Relaxed point defects in Mg2C3 (Pnnm)

Each is one defect in a periodic cell, named by the atoms that it adds and removes. Nearby atoms may have rearranged, and its site needn't be the most stable one. Unless it was free, the lattice is the bulk crystal's, which may come from another functional.

One interstitial Cd atom (C48CdMg32, charge +2), loosely relaxed in r2SCAN:
81
Lattice="-10.5282 0 0 -5.2641 -6.4013 7.435 -5.2641 6.4013 7.435" pbc="T T T"
Mg -11.124 1.738 2.083
C -4.153 -0.693 3.587
Mg -12.589 -1.337 3.666
Mg -7.329 -1.335 3.69
C -9.42 -0.757 3.71
C -5.267 0.027 3.654
C -6.366 0.754 3.715
Mg -8.46 1.334 3.737
C -10.52 -0.029 3.771
C -11.634 0.691 3.837
Mg -3.197 1.334 3.759
Mg -4.668 -1.739 5.342
C -8.961 -3.932 5.547
C -12.091 -2.473 5.547
Mg -11.079 -4.557 5.573
C -14.292 -3.951 5.582
C -13.181 -3.205 5.564
C -7.871 -3.199 5.562
C -6.761 -2.452 5.579
Mg -9.971 -1.845 5.57
Mg -11.1 1.861 5.618
Mg -5.842 1.879 5.565
C -14.259 2.448 5.583
C -8.988 2.467 5.574
C -13.161 3.189 5.579
C -7.891 3.212 5.582
C -12.064 3.934 5.57
C -6.793 3.953 5.586
Mg -9.953 4.537 5.619
Mg -4.682 4.519 5.564
C -15.754 -6.37 7.43
C -11.59 -5.677 7.429
C -6.274 -5.537 7.43
Mg -13.65 -5.15 7.433
Mg -8.435 -5.054 7.431
Cd -15.789 -3.202 7.431
Mg -12.613 -1.351 7.431
Mg -7.4 -1.257 7.431
C -14.774 -0.869 7.431
C -9.461 -0.73 7.43
C -10.568 0.002 7.43
C -5.296 -0.036 7.431
C -11.671 0.725 7.43
C -6.341 0.758 7.431
Mg -13.769 1.333 7.431
Mg -8.475 1.375 7.43
Mg -12.573 5.018 7.43
Mg -7.284 5.07 7.432
C -14.708 5.638 7.43
C -9.379 5.671 7.429
C -10.483 6.394 7.429
Mg -11.101 1.86 9.244
Mg -9.951 4.537 9.241
Mg -11.08 -4.558 9.288
C -14.294 -3.949 9.281
C -8.96 -3.932 9.315
C -13.182 -3.203 9.298
C -7.87 -3.199 9.3
C -12.091 -2.472 9.314
C -6.76 -2.452 9.283
Mg -9.97 -1.845 9.291
Mg -16.371 1.877 9.297
C -14.26 2.449 9.278
C -8.987 2.465 9.288
C -13.162 3.19 9.283
C -7.89 3.21 9.28
C -12.065 3.934 9.291
C -6.793 3.951 9.275
Mg -15.211 4.522 9.298
Mg -15.197 -1.738 9.519
C -11.634 0.691 11.027
C -10.52 -0.03 11.093
C -16.894 0.755 11.148
Mg -13.725 1.336 11.102
Mg -8.459 1.333 11.124
Mg -17.858 -1.335 11.172
Mg -12.589 -1.338 11.195
C -9.421 -0.757 11.154
C -15.794 0.028 11.209
C -14.68 -0.693 11.275
Mg -11.124 1.739 12.778

One interstitial Cd atom (C48CdMg32), loosely relaxed in r2SCAN:
81
Lattice="-10.5282 0 0 -5.2641 -6.4013 7.435 -5.2641 6.4013 7.435" pbc="T T T"
Mg -5.864 1.766 2.07
C -9.428 -0.711 3.617
Mg -12.623 -1.35 3.681
Mg -7.339 -1.364 3.695
C -4.184 -0.742 3.702
C -10.543 0.006 3.678
C -11.645 0.73 3.734
Mg -8.498 1.345 3.737
C -5.287 -0.02 3.761
C -6.405 0.693 3.827
Mg -3.199 1.334 3.75
Mg -9.955 -1.776 5.385
C -9.019 -3.966 5.498
C -13.189 -3.193 5.49
C -7.907 -3.229 5.49
C -12.076 -2.455 5.501
Mg -5.84 -4.546 5.563
C -14.281 -3.946 5.553
C -6.815 -2.476 5.555
Mg -4.729 -1.876 5.565
Mg -11.116 1.87 5.573
Mg -5.849 1.865 5.611
C -14.276 2.455 5.585
C -9.015 2.453 5.584
C -13.177 3.198 5.577
C -7.917 3.193 5.578
C -12.08 3.94 5.582
C -6.817 3.934 5.586
Mg -9.981 4.519 5.569
Mg -4.713 4.53 5.607
C -6.371 -5.676 7.432
C -11.628 -5.645 7.429
Mg -8.443 -5.108 7.433
Mg -13.76 -5.045 7.431
Cd -10.575 -3.225 7.435
Mg -7.339 -1.372 7.432
Mg -12.648 -1.291 7.433
C -9.457 -0.75 7.431
C -14.726 -0.741 7.432
C -10.534 0.031 7.432
C -5.295 0.002 7.431
C -6.391 0.74 7.431
C -11.64 0.76 7.432
Mg -8.486 1.339 7.43
Mg -13.752 1.352 7.43
Mg -7.341 5.039 7.432
Mg -12.606 5.053 7.43
C -9.456 5.63 7.431
C -14.701 5.651 7.431
C -10.555 6.367 7.43
C -5.271 6.387 7.431
Mg -16.368 -4.547 9.299
C -14.282 -3.945 9.311
C -6.813 -2.476 9.308
Mg -15.257 -1.875 9.298
Mg -16.376 1.863 9.252
Mg -11.115 1.871 9.292
C -14.276 2.455 9.275
C -9.014 2.451 9.277
C -13.178 3.198 9.283
C -7.915 3.191 9.283
C -12.08 3.94 9.278
C -6.815 3.932 9.275
Mg -15.24 4.53 9.256
Mg -9.979 4.519 9.295
C -9.018 -3.966 9.368
C -13.19 -3.191 9.375
C -7.905 -3.229 9.375
C -12.077 -2.454 9.364
Mg -9.956 -1.78 9.475
C -16.933 0.69 11.035
C -15.814 -0.022 11.102
C -11.644 0.728 11.13
Mg -13.728 1.335 11.112
Mg -8.498 1.342 11.125
Mg -17.868 -1.364 11.166
Mg -12.623 -1.35 11.182
C -14.711 -0.743 11.164
C -9.429 -0.715 11.245
C -10.543 0.003 11.184
Mg -16.393 1.763 12.788

One interstitial Cd atom (C48CdMg32, charge +1, atomic moments summing to 0.4 μB), loosely relaxed in r2SCAN:
81
Lattice="-10.5282 0 0 -5.2641 -6.4013 7.435 -5.2641 6.4013 7.435" pbc="T T T"
Mg -5.875 1.744 2.079
C -9.433 -0.702 3.601
Mg -7.343 -1.351 3.686
Mg -12.617 -1.345 3.695
C -4.18 -0.756 3.707
C -10.548 0.016 3.665
C -11.649 0.742 3.724
Mg -8.487 1.336 3.745
Mg -3.211 1.33 3.734
C -5.281 -0.031 3.767
C -6.397 0.686 3.832
Mg -9.953 -1.762 5.356
C -9.036 -3.959 5.546
C -14.267 -3.938 5.547
C -13.173 -3.199 5.534
C -7.922 -3.219 5.533
C -12.058 -2.458 5.548
C -6.827 -2.48 5.548
Mg -5.836 -4.554 5.57
Mg -4.731 -1.863 5.57
Mg -11.121 1.872 5.57
Mg -5.854 1.857 5.616
C -9.016 2.446 5.578
C -14.274 2.458 5.57
C -13.176 3.203 5.573
C -7.918 3.187 5.573
C -12.078 3.944 5.579
C -6.82 3.931 5.57
Mg -9.972 4.516 5.569
Mg -4.712 4.531 5.614
C -6.359 -5.68 7.43
C -11.593 -5.59 7.43
Mg -8.426 -5.134 7.432
Mg -13.742 -5.045 7.432
Cd -10.556 -3.212 7.429
Mg -7.352 -1.371 7.431
Mg -12.669 -1.278 7.431
C -9.499 -0.823 7.431
C -14.735 -0.736 7.432
C -10.561 -0.012 7.431
C -5.311 -0.001 7.431
C -6.412 0.727 7.431
C -11.634 0.755 7.431
Mg -8.509 1.329 7.43
Mg -13.759 1.367 7.431
Mg -7.336 5.022 7.432
Mg -12.584 5.06 7.432
C -9.461 5.632 7.431
C -14.681 5.661 7.43
C -15.783 6.388 7.43
Mg -16.381 1.856 9.247
Mg -15.24 4.532 9.248
Mg -16.364 -4.556 9.293
C -9.037 -3.958 9.316
C -14.267 -3.938 9.316
C -13.172 -3.199 9.329
C -7.922 -3.218 9.329
C -12.057 -2.458 9.315
C -6.828 -2.479 9.314
Mg -15.259 -1.862 9.293
Mg -11.122 1.872 9.293
C -9.015 2.444 9.283
C -14.274 2.459 9.292
C -13.176 3.203 9.29
C -7.917 3.185 9.289
C -12.078 3.944 9.285
C -6.819 3.929 9.293
Mg -9.972 4.516 9.294
Mg -9.953 -1.759 9.508
C -16.925 0.686 11.032
C -15.81 -0.031 11.097
C -11.649 0.742 11.141
Mg -13.739 1.33 11.127
Mg -8.487 1.335 11.118
Mg -17.872 -1.351 11.178
Mg -12.617 -1.345 11.168
C -14.708 -0.756 11.157
C -10.548 0.016 11.2
C -9.433 -0.702 11.264
Mg -16.402 1.746 12.785
C -15.796 -0.001 14.865
